Relaxed structures from a DFT study of these cases:
- Al on In's site with added H near the interface of amorphous HfO2 on amorphous In3GaZn2O8
- Al on In's site near the interface of amorphous HfO2 on amorphous In3GaZn2O8

They can include metastable forms and reference structures, such as a clean host or a free molecule. Learned potentials proposed many of the starting structures, and made any amorphous part.

A periodic cell (AlGa10Hf40In29O160Zn20, charge +1, net moment 1 μB), relaxed in r2SCAN:
260
Lattice="11 0 0 0 11 0 0 0 26.6804" pbc="T T T"
O 4.359 5.742 0.325
In 1.737 9.246 0.277
O 5.103 10.99 0.511
Ga 0.834 4.078 0.749
O 3.491 8.256 0.731
O 10.52 5.396 0.918
In 9.634 1.818 0.959
Zn 5.131 1.859 1.078
O 0.414 7.781 1.133
O 7.017 5.281 1.436
Zn 6.92 7.376 1.425
O 7.434 9.665 1.494
O 8.864 7.34 1.579
In 9.641 9.377 1.815
O 0.605 2.596 1.913
O 0.732 10.194 1.931
In 1.906 0.936 1.987
O 1.956 5.042 1.983
In 4.891 9.494 1.969
In 3.683 6.495 2.118
In 8.902 5.264 2.345
Zn 7.26 0.386 2.371
O 3.603 2.14 2.392
Ga 0.752 6.451 2.412
O 9.271 0.391 2.499
O 6.444 2.243 2.543
Zn 5.959 4.094 2.486
O 9.164 3.192 2.749
O 5.412 7.594 2.772
O 3.161 10.398 2.948
Zn 3.045 3.778 3.253
O 2.142 7.322 3.305
O 4.617 5.002 3.476
O 5.81 10.672 3.581
O 10.533 5.905 3.677
In 1.589 9.232 3.749
Zn 4.292 0.866 3.808
O 10.308 9.059 3.916
Zn 7.807 2.427 3.976
In 0.012 3.359 3.971
O 7.917 5.601 4.241
O 0.712 1.248 4.276
In 9.993 0.083 4.556
In 5.812 6.557 4.667
In 9.294 7.35 4.723
O 1.891 3.863 4.774
O 8.053 0.662 4.939
O 7.333 8.065 4.895
In 6.68 9.907 5.352
O 3.545 1.325 5.47
O 9.802 3.603 5.631
O 7.09 3.072 5.678
O 3.891 6.865 5.716
O 1.913 9.201 5.815
Ga 8.114 4.634 5.856
In 1.588 1.212 6.223
In 2.66 5.198 6.168
O 6.354 5.48 6.368
O 4.794 9.659 6.384
O 9.96 7.933 6.603
Ga 3.417 8.402 6.596
O 10.756 10.994 6.567
Ga 4.312 0.39 6.869
In 7.694 1.406 6.948
Zn 5.532 3.557 6.85
Zn 0.406 9.135 7.048
O 7.567 10.325 7.204
O 5.629 1.539 7.386
O 8.872 5.311 7.435
O 1.019 5.478 7.363
O 3.85 4.174 7.481
In 10.583 3.932 7.656
O 2.784 0.32 7.867
O 0.89 2.253 7.926
Ga 9.225 7.032 7.986
O 9.136 2.263 8.104
Zn 6.436 6.037 8.171
O 2.913 8.038 8.379
In 10.38 0.498 8.599
O 6.384 4.04 8.793
O 7.606 7.517 8.781
Zn 1.477 6.607 8.864
O 0.639 9.659 8.977
In 7.143 9.652 9.095
O 10.531 6.967 9.319
Zn 5.486 1.313 9.388
Zn 2.151 1.992 9.364
In 4.364 4.438 9.53
In 2.795 9.908 9.472
O 5.088 10.381 9.534
O 7.35 1.123 9.708
In 8.044 3.297 9.761
O 10.038 4.203 9.793
O 5.29 6.413 9.778
O 9.175 9.953 9.777
O 4.043 2.423 9.87
O 2.647 5.581 10.134
Ga 10.663 8.69 10.368
O 10.493 1.118 10.551
O 2.34 0.493 10.735
Ga 9.794 5.843 10.801
In 3.642 7.275 10.847
In 6.973 7.035 11.022
O 1.668 2.963 11.146
O 1.351 7.772 11.114
O 7.977 5.226 11.203
O 6.752 9.1 11.188
In 8.574 0.498 11.268
O 9.195 7.598 11.314
O 3.631 9.203 11.422
Ga 5.233 10.127 11.524
In 10.632 2.959 11.602
O 8.512 2.629 11.774
Zn 0.813 0.219 11.853
In 3.588 1.924 11.905
In 2.006 4.796 12.032
O 4.036 4.079 12.064
O 5.484 0.901 12.222
O 10.818 5.113 12.188
O 10.97 9.507 12.241
O 5.204 6.806 12.477
Zn 8.05 4.142 12.917
Al 1.129 8.063 12.894
O 10.814 1.406 13.131
In 9.12 8.708 13.081
O 8.199 10.674 13.12
Ga 4.972 5.123 13.213
O 2.088 6.436 13.363
O 2.648 0.96 13.535
O 5.209 9.849 13.621
O 6.382 4.137 13.807
O 10.696 7.416 13.828
O 1.212 3.77 13.918
O 7.645 7.615 13.991
Zn 5.785 8.019 13.962
Hf 6.288 0.454 14.223
Zn 3.319 10.234 14.216
O 2.135 8.71 14.309
O 9.281 4.371 14.414
Hf 0.051 5.484 14.355
Zn 9.659 0.576 14.514
Hf 1.211 1.883 14.617
O 4.263 5.342 14.936
O 5.132 1.958 15.095
Hf 2.981 6.991 15.249
O 7.984 0.545 15.406
O 0.36 10.991 15.414
O 10.287 2.437 15.559
Zn 8.258 6.791 15.568
O 4.755 8.001 15.63
Hf 5.716 3.94 15.768
O 1.481 5.747 15.886
O 5.743 10.766 16.137
O 2.362 2.301 16.227
O 9.95 5.974 16.176
O 3.017 10.663 16.194
O 7.366 2.866 16.441
O 6.952 5.455 16.36
Hf 9.13 3.934 16.491
Hf 1.261 9.768 16.728
Hf 4.223 1.182 16.819
O 7.555 7.991 17.024
O 2.25 7.878 17.062
Hf 5.701 8.954 17.152
Hf 7.72 0.982 17.325
O 4.492 3.462 17.311
O 10.665 8.321 17.38
O 0.074 4.121 17.548
Hf 0.574 6.453 17.604
O 9.405 10.75 17.695
Hf 1.999 3.372 17.862
O 9.236 2.177 18.151
O 8.599 4.758 18.244
O 5.851 1.307 18.277
Hf 7.015 6.081 18.331
O 5.232 7.427 18.417
Hf 8.948 8.865 18.367
O 4.415 9.948 18.5
O 7.137 10.072 18.496
O 1.234 10.711 18.481
O 3.301 1.902 18.662
O 2.128 5.227 18.702
O 0.858 2.201 19.107
Hf 10.441 0.629 19.229
O 5.929 4.826 19.274
Hf 5.169 3.025 19.415
Hf 10.052 3.745 19.43
O 10.665 5.931 19.483
O 8.276 7.235 19.493
Hf 3.641 8.222 19.501
O 1.53 7.796 19.746
O 9.979 9.521 20.002
Hf 5.858 10.76 20.02
Hf 2.45 0.743 20.119
O 6.789 2.437 20.442
Hf 1.516 5.831 20.625
O 4.468 1.081 20.724
O 9.765 2.005 20.667
O 8.692 4.543 20.728
O 3.631 6.58 20.669
O 2.682 9.796 20.789
O 5.03 9.066 20.902
O 0.573 0.247 21.005
O 0.449 4.041 21.039
O 4.281 3.717 21.14
Hf 9.275 6.39 21.139
Hf 0.675 9.121 21.203
O 7.275 10.662 21.379
O 2.252 1.978 21.741
Hf 7.468 3.471 21.944
O 0.094 7.028 21.854
Hf 0.25 2.19 22.095
O 8.007 7.647 22.088
Hf 4.396 5.513 22.244
O 6.417 5.207 22.375
O 2.243 5.657 22.527
Hf 3.876 9.17 22.644
Hf 4.127 2.177 22.658
Hf 8.188 9.557 22.672
O 1.947 8.589 22.839
O 10.207 9.419 22.799
O 4.185 0.068 23.127
O 8.887 5.426 23.079
O 6.184 2.363 23.221
O 8.91 2.638 23.231
O 4.796 7.396 23.271
O 4.027 4.068 23.633
O 0.577 0.701 23.724
O 0.433 3.279 23.821
Hf 7.273 6.603 23.805
Hf 1.351 6.875 23.835
O 8.621 10.948 24.243
O 7.279 8.667 24.276
Hf 9.719 4.236 24.538
O 3.209 1.859 24.572
Hf 7.526 1.719 24.662
Hf 10.504 10.258 24.702
O 6.138 0.21 24.918
O 10.94 5.92 24.917
O 3.757 9.22 24.866
O 5.763 5.806 24.99
O 2.812 6.321 25.05
O 0.585 8.513 25.25
Hf 4.133 0.146 25.277
Hf 1.167 1.908 25.269
O 8.032 3.531 25.45
O 8.412 6.266 25.499
Hf 3.865 4.311 25.609
Hf 4.499 7.389 25.601
Hf 7.28 9.919 26.103
O 10.861 0.565 26.214
O 10.588 3.128 26.2
O 9.287 9.164 26.225
O 5.304 3.138 26.345
O 2.165 3.522 26.281
Zn 6.763 4.696 26.306
Hf 10.035 7.125 26.362
O 2.401 0.31 26.521
O 7.941 0.983 26.624
O 6.055 8.292 26.574

A periodic cell (AlGa10Hf40In29O160Zn20, charge +2), relaxed in HSE06:
260
Lattice="11 0 0 0 11 0 0 0 26.6804" pbc="T T T"
O 4.341 5.763 0.339
In 1.72 9.22 0.267
O 5.055 0.016 0.528
Ga 0.829 4.061 0.749
O 3.483 8.27 0.727
O 10.512 5.383 0.928
In 9.649 1.806 0.956
Zn 5.089 1.878 1.091
O 0.409 7.774 1.126
O 7.03 5.297 1.437
Zn 6.908 7.384 1.423
O 7.433 9.661 1.471
O 8.861 7.346 1.568
In 9.612 9.387 1.801
In 1.913 0.929 1.896
O 0.599 2.57 1.906
O 0.699 10.204 1.9
O 1.942 5.049 1.968
In 4.864 9.509 1.957
In 3.67 6.518 2.122
Zn 7.223 0.416 2.281
O 3.564 2.147 2.395
In 8.896 5.275 2.361
Ga 0.736 6.445 2.402
O 9.236 0.402 2.492
O 6.436 2.28 2.531
Zn 5.93 4.129 2.455
O 9.169 3.213 2.783
O 5.394 7.621 2.773
O 3.121 10.407 2.912
Zn 3.021 3.799 3.236
O 2.119 7.34 3.282
O 4.602 5.032 3.472
O 5.781 10.703 3.545
O 10.502 5.963 3.67
In 1.539 9.245 3.678
Zn 4.228 0.858 3.801
O 10.261 9.097 3.908
Zn 7.762 2.444 3.981
In 10.989 3.365 3.988
O 0.624 1.301 4.323
O 7.907 5.647 4.261
In 9.938 0.112 4.535
O 1.86 3.935 4.749
In 5.797 6.589 4.666
In 9.261 7.39 4.707
O 7.305 8.106 4.916
O 8.015 0.691 4.966
In 6.638 9.949 5.309
O 3.473 1.349 5.457
O 7.083 3.117 5.706
O 9.801 3.691 5.65
O 3.849 6.915 5.677
O 1.858 9.307 5.729
Ga 8.104 4.675 5.868
In 2.636 5.244 6.131
In 1.529 1.17 6.214
O 4.744 9.726 6.335
O 6.342 5.541 6.383
Ga 3.357 8.482 6.487
O 10.675 0.016 6.566
O 9.96 7.894 6.605
Ga 4.272 0.447 6.847
Zn 5.513 3.643 6.892
In 7.637 1.44 6.96
Zn 0.361 9.174 6.985
O 7.427 10.373 7.205
O 5.567 1.615 7.373
O 1.006 5.483 7.361
O 3.829 4.326 7.519
O 8.836 5.311 7.498
In 10.571 3.948 7.641
O 2.747 0.362 7.858
O 0.846 2.252 7.925
Ga 9.238 7.021 7.999
O 9.103 2.287 8.107
Zn 6.44 6.07 8.203
O 2.792 8.152 8.239
In 10.364 0.567 8.584
Zn 1.536 6.682 8.736
O 6.34 4.118 8.836
O 7.63 7.542 8.812
O 0.54 9.682 8.929
In 6.999 9.657 9.053
Zn 2.163 2.008 9.322
Zn 5.411 1.393 9.368
O 10.55 7.041 9.405
In 2.726 9.928 9.431
O 4.992 10.462 9.526
In 4.302 4.559 9.558
O 7.271 1.268 9.697
In 8.029 3.379 9.727
O 9.025 10.032 9.72
O 10.041 4.247 9.791
O 3.999 2.541 9.873
O 5.287 6.458 9.864
O 2.574 5.888 10.229
Ga 10.4 8.819 10.234
O 10.463 1.024 10.593
O 2.324 0.537 10.71
Ga 9.799 5.895 10.835
In 7.031 7.103 11.033
O 1.671 3.073 11.132
O 6.585 9.11 11.106
In 8.456 0.578 11.213
O 8.021 5.306 11.211
In 3.826 7.238 11.205
O 9.168 7.74 11.4
O 3.496 9.191 11.36
In 10.648 2.937 11.492
Ga 5.103 10.169 11.492
O 8.545 2.689 11.725
O 0.575 9.082 11.707
Zn 0.83 0.142 11.91
In 3.527 1.97 11.882
O 4 4.205 12.02
In 1.975 4.916 12.032
O 5.389 0.908 12.216
O 10.835 5.177 12.195
O 5.396 6.781 12.588
Zn 8.054 4.158 12.903
O 8.133 10.691 13.015
O 10.904 1.508 13.121
O 2.349 6.831 13.076
Ga 5.009 5.084 13.24
In 9.183 8.809 13.226
Al 1.122 8.316 13.262
O 2.595 1.007 13.538
O 5.14 9.839 13.596
O 6.38 4.05 13.785
O 10.722 7.388 13.837
O 1.333 3.995 13.917
O 0.045 9.916 13.883
Zn 5.883 8.079 14.024
O 7.736 7.715 14.113
Hf 6.293 0.413 14.207
Zn 3.334 10.353 14.316
O 9.221 4.44 14.419
Hf 10.946 5.506 14.377
Zn 9.66 0.868 14.514
Hf 1.243 2.166 14.593
O 2.183 8.742 14.665
O 4.256 5.288 14.926
O 5.171 1.9 15.089
O 0.161 10.476 15.213
Hf 3.103 6.972 15.313
O 8.012 0.499 15.357
O 10.521 2.328 15.645
Zn 8.24 6.68 15.611
O 4.842 7.964 15.668
Hf 5.79 3.877 15.78
O 1.463 5.89 15.803
O 5.777 10.705 16.122
O 2.437 2.358 16.21
O 9.969 5.886 16.226
O 2.979 10.736 16.239
O 7.456 2.811 16.383
O 6.856 5.461 16.386
Hf 9.274 3.777 16.454
Hf 4.292 1.166 16.843
Hf 1.377 9.562 16.757
O 7.62 7.92 17.068
O 2.437 7.833 17.214
Hf 5.785 8.907 17.211
Hf 7.772 0.907 17.311
O 4.608 3.366 17.322
O 10.759 8.217 17.406
O 0.138 4.082 17.575
Hf 0.592 6.33 17.647
O 9.452 10.674 17.66
Hf 2.03 3.287 17.912
O 9.249 2.088 18.181
O 8.63 4.649 18.177
O 5.927 1.25 18.287
Hf 7.065 5.999 18.36
O 5.293 7.378 18.441
Hf 9.013 8.795 18.361
O 4.467 9.891 18.502
O 7.194 10.018 18.497
O 1.259 10.62 18.451
O 3.351 1.841 18.663
O 2.159 5.168 18.688
O 0.897 2.104 19.105
Hf 10.476 0.55 19.222
O 5.964 4.771 19.308
Hf 10.042 3.673 19.441
Hf 5.229 2.964 19.452
O 10.677 5.857 19.498
O 8.333 7.174 19.502
Hf 3.654 8.144 19.476
O 1.538 7.719 19.766
O 10.012 9.482 19.991
Hf 5.885 10.694 20.031
Hf 2.485 0.669 20.109
O 6.821 2.402 20.491
Hf 1.533 5.775 20.642
O 4.503 1.023 20.719
O 9.817 1.937 20.67
O 8.689 4.494 20.706
O 3.637 6.513 20.658
O 2.707 9.722 20.767
O 5.048 9.014 20.9
O 0.618 0.18 20.991
O 0.477 3.978 21.016
O 4.305 3.666 21.155
Hf 9.292 6.33 21.155
Hf 0.7 9.064 21.205
O 7.309 10.603 21.37
O 2.286 1.915 21.72
O 0.109 6.97 21.864
Hf 7.477 3.462 21.988
Hf 0.296 2.133 22.082
O 8.04 7.598 22.102
Hf 4.396 5.473 22.255
O 6.413 5.188 22.392
O 2.251 5.621 22.536
Hf 3.893 9.133 22.634
Hf 4.148 2.137 22.666
Hf 8.207 9.511 22.673
O 1.961 8.549 22.831
O 10.223 9.384 22.797
O 4.212 0.029 23.125
O 8.866 5.351 23.062
O 6.193 2.339 23.245
O 8.897 2.603 23.255
O 4.795 7.361 23.266
O 4.034 4.03 23.647
O 0.588 0.67 23.71
O 0.423 3.241 23.806
Hf 7.27 6.57 23.807
Hf 1.355 6.849 23.837
O 8.622 10.9 24.247
O 7.285 8.629 24.269
Hf 9.718 4.207 24.547
O 3.207 1.81 24.564
Hf 7.54 1.688 24.67
Hf 10.517 10.236 24.693
O 6.145 0.184 24.941
O 10.94 5.896 24.914
O 3.758 9.193 24.85
O 5.76 5.799 25.006
O 2.82 6.297 25.047
Hf 1.167 1.897 25.249
O 0.594 8.492 25.244
Hf 4.136 0.112 25.273
O 8.031 3.501 25.459
O 8.428 6.228 25.477
Hf 3.852 4.328 25.617
Hf 4.5 7.382 25.606
Hf 7.306 9.886 26.08
O 10.856 0.565 26.188
O 10.591 3.117 26.201
O 9.307 9.142 26.218
O 2.162 3.499 26.279
Zn 6.769 4.676 26.312
O 5.28 3.18 26.392
Hf 10.033 7.102 26.368
O 2.381 0.27 26.498
O 7.958 0.961 26.631
O 6.051 8.298 26.563

A periodic cell (AlGa10Hf40In29O160Zn20, charge +1, net moment 1 μB), relaxed in HSE06:
260
Lattice="11 0 0 0 11 0 0 0 26.6804" pbc="T T T"
O 4.344 5.77 0.332
In 1.722 9.226 0.26
O 5.062 0.012 0.524
Ga 0.832 4.063 0.75
O 3.482 8.275 0.726
O 10.516 5.388 0.926
In 9.648 1.807 0.954
Zn 5.098 1.872 1.09
O 0.41 7.778 1.123
O 7.033 5.297 1.437
Zn 6.911 7.385 1.422
O 7.436 9.664 1.476
O 8.863 7.347 1.577
In 9.618 9.389 1.797
In 1.921 0.927 1.901
O 0.612 2.572 1.913
O 0.708 10.204 1.899
O 1.946 5.053 1.963
In 4.867 9.507 1.955
In 3.67 6.52 2.113
Zn 7.229 0.406 2.305
O 3.576 2.138 2.403
In 8.902 5.265 2.354
Ga 0.736 6.446 2.399
O 9.246 0.401 2.493
O 6.445 2.273 2.531
Zn 5.939 4.121 2.452
O 9.177 3.203 2.773
O 5.392 7.617 2.771
O 3.126 10.403 2.917
Zn 3.027 3.799 3.226
O 2.121 7.34 3.277
O 4.606 5.027 3.459
O 5.78 10.692 3.557
O 10.502 5.959 3.664
In 1.543 9.243 3.681
Zn 4.228 0.849 3.821
O 10.266 9.09 3.899
Zn 7.776 2.434 3.978
In 0.002 3.337 3.99
O 0.645 1.272 4.328
O 7.903 5.623 4.252
In 9.944 0.099 4.54
O 1.869 3.931 4.736
In 5.788 6.571 4.665
In 9.253 7.38 4.683
O 7.296 8.086 4.899
O 8.016 0.67 4.954
In 6.634 9.926 5.321
O 3.486 1.323 5.486
O 9.798 3.645 5.637
O 7.075 3.09 5.699
O 3.844 6.896 5.681
O 1.855 9.287 5.736
Ga 8.097 4.646 5.856
In 2.644 5.214 6.145
In 1.538 1.121 6.235
O 4.744 9.697 6.344
O 6.332 5.515 6.375
Ga 3.351 8.457 6.506
O 9.937 7.882 6.578
O 10.667 10.996 6.569
Ga 4.281 0.415 6.883
Zn 5.519 3.606 6.912
In 7.647 1.415 6.95
Zn 0.346 9.147 6.985
O 7.451 10.348 7.204
O 5.584 1.581 7.397
O 1.013 5.44 7.364
O 3.839 4.298 7.527
O 8.83 5.271 7.468
In 10.568 3.917 7.645
O 2.751 0.308 7.874
O 0.855 2.223 7.924
Ga 9.189 6.991 7.953
O 9.098 2.265 8.102
Zn 6.393 6.051 8.195
O 2.783 8.107 8.252
In 10.364 0.544 8.603
O 6.341 4.083 8.841
Zn 1.522 6.626 8.772
O 7.596 7.529 8.775
O 0.546 9.675 8.917
In 7.045 9.675 9.083
O 10.508 6.965 9.306
Zn 5.442 1.362 9.404
Zn 2.148 1.982 9.353
In 2.73 9.875 9.462
O 5.014 10.432 9.534
In 4.293 4.52 9.578
O 7.309 1.18 9.719
In 8.031 3.339 9.739
O 10.039 4.213 9.79
O 9.082 9.994 9.757
O 4.008 2.499 9.882
O 5.258 6.431 9.851
O 2.57 5.804 10.248
Ga 10.445 8.712 10.177
O 10.472 1.079 10.582
O 2.337 0.498 10.711
Ga 9.803 5.867 10.81
In 7.006 7.064 11.001
O 1.663 3.02 11.141
O 6.624 9.081 11.117
O 8.01 5.28 11.187
In 3.777 7.203 11.206
In 8.523 0.564 11.27
O 9.18 7.679 11.33
O 0.942 8.216 11.291
O 3.55 9.171 11.39
Ga 5.148 10.146 11.509
In 10.63 2.963 11.561
O 8.516 2.685 11.74
In 3.56 1.957 11.905
Zn 0.882 0.312 11.951
O 4.015 4.166 12.039
In 1.98 4.835 12.092
O 5.422 0.899 12.21
O 10.825 5.16 12.196
O 5.389 6.773 12.57
O 0.119 9.651 12.647
Zn 8.032 4.174 12.905
O 8.114 10.636 13.031
O 2.419 6.716 13.12
Al 1.176 8.155 13.107
In 9.185 8.754 13.129
O 10.827 1.51 13.154
Ga 4.983 5.098 13.262
O 2.588 0.997 13.506
O 5.165 9.848 13.612
O 6.358 4.053 13.783
O 1.27 3.91 13.934
O 10.753 7.389 13.87
Zn 5.89 8.074 14.005
O 7.745 7.711 14.084
Hf 6.328 0.412 14.212
Zn 3.304 10.328 14.273
O 9.136 4.578 14.435
Hf 10.955 5.473 14.4
O 2.128 8.74 14.56
Zn 9.772 0.745 14.684
Hf 1.185 2.01 14.696
O 4.271 5.318 14.962
O 5.178 1.905 15.091
Hf 3.084 7.015 15.334
O 8.047 0.504 15.366
O 0.471 10.992 15.422
O 10.445 2.488 15.636
Zn 8.267 6.686 15.581
O 4.849 7.991 15.653
Hf 5.782 3.892 15.776
O 1.478 5.87 15.821
O 2.455 2.35 16.235
O 3.099 10.682 16.235
O 5.845 10.742 16.153
O 9.99 5.925 16.257
O 7.436 2.816 16.4
O 6.901 5.45 16.387
Hf 9.218 3.85 16.463
Hf 1.336 9.747 16.694
Hf 4.305 1.182 16.844
O 7.616 7.935 17.055
O 2.43 7.84 17.2
Hf 5.784 8.928 17.199
Hf 7.762 0.923 17.313
O 4.625 3.39 17.333
O 10.764 8.29 17.37
O 0.127 4.115 17.606
Hf 0.628 6.413 17.637
O 9.443 10.696 17.667
Hf 2.01 3.32 17.91
O 9.235 2.101 18.211
O 8.613 4.673 18.226
O 5.921 1.266 18.308
Hf 9.017 8.812 18.345
Hf 7.056 6.026 18.356
O 5.282 7.394 18.428
O 4.473 9.909 18.512
O 7.195 10.025 18.51
O 1.274 10.681 18.471
O 3.348 1.879 18.674
O 2.172 5.189 18.706
O 0.889 2.141 19.124
Hf 10.47 0.579 19.225
O 5.955 4.806 19.325
Hf 5.224 2.991 19.445
Hf 10.046 3.695 19.438
Hf 3.627 8.165 19.435
O 10.68 5.895 19.502
O 8.326 7.198 19.499
O 1.519 7.739 19.747
O 10.013 9.496 19.987
Hf 5.882 10.705 20.029
Hf 2.482 0.691 20.102
O 6.815 2.434 20.498
Hf 1.527 5.794 20.634
O 4.503 1.04 20.725
O 9.815 1.956 20.687
O 8.707 4.513 20.734
O 3.626 6.561 20.665
O 2.703 9.734 20.757
O 5.046 9.029 20.896
O 0.617 0.201 20.998
O 0.476 4.003 21.029
Hf 9.295 6.354 21.141
O 4.296 3.686 21.154
Hf 0.697 9.085 21.195
O 7.302 10.625 21.382
O 2.288 1.933 21.725
O 0.107 6.992 21.873
Hf 7.478 3.482 21.988
Hf 0.3 2.155 22.078
O 8.038 7.614 22.103
Hf 4.392 5.489 22.238
O 6.411 5.205 22.393
O 2.253 5.635 22.534
Hf 3.894 9.14 22.613
Hf 4.149 2.15 22.658
Hf 8.203 9.526 22.673
O 1.959 8.564 22.827
O 10.22 9.404 22.796
O 4.207 0.036 23.122
O 8.866 5.373 23.079
O 6.192 2.355 23.253
O 8.895 2.619 23.266
O 4.795 7.374 23.271
O 4.036 4.048 23.641
O 0.59 0.682 23.715
O 0.422 3.252 23.815
Hf 7.272 6.583 23.804
Hf 1.353 6.863 23.827
O 7.286 8.643 24.274
O 8.621 10.914 24.252
Hf 9.717 4.218 24.549
O 3.21 1.823 24.564
Hf 7.539 1.702 24.67
Hf 10.516 10.249 24.689
O 6.144 0.194 24.938
O 10.94 5.91 24.914
O 3.754 9.202 24.851
O 5.763 5.807 25.005
O 2.817 6.309 25.047
Hf 1.17 1.905 25.25
O 0.591 8.504 25.242
Hf 4.136 0.118 25.264
O 8.038 3.508 25.475
O 8.423 6.242 25.489
Hf 3.854 4.336 25.61
Hf 4.499 7.391 25.596
Hf 7.301 9.897 26.083
O 10.859 0.571 26.192
O 10.595 3.122 26.209
O 9.305 9.15 26.222
O 2.166 3.507 26.278
Zn 6.768 4.688 26.309
O 5.278 3.187 26.397
Hf 10.033 7.11 26.365
O 2.387 0.279 26.5
O 7.957 0.965 26.632
O 6.048 8.305 26.568
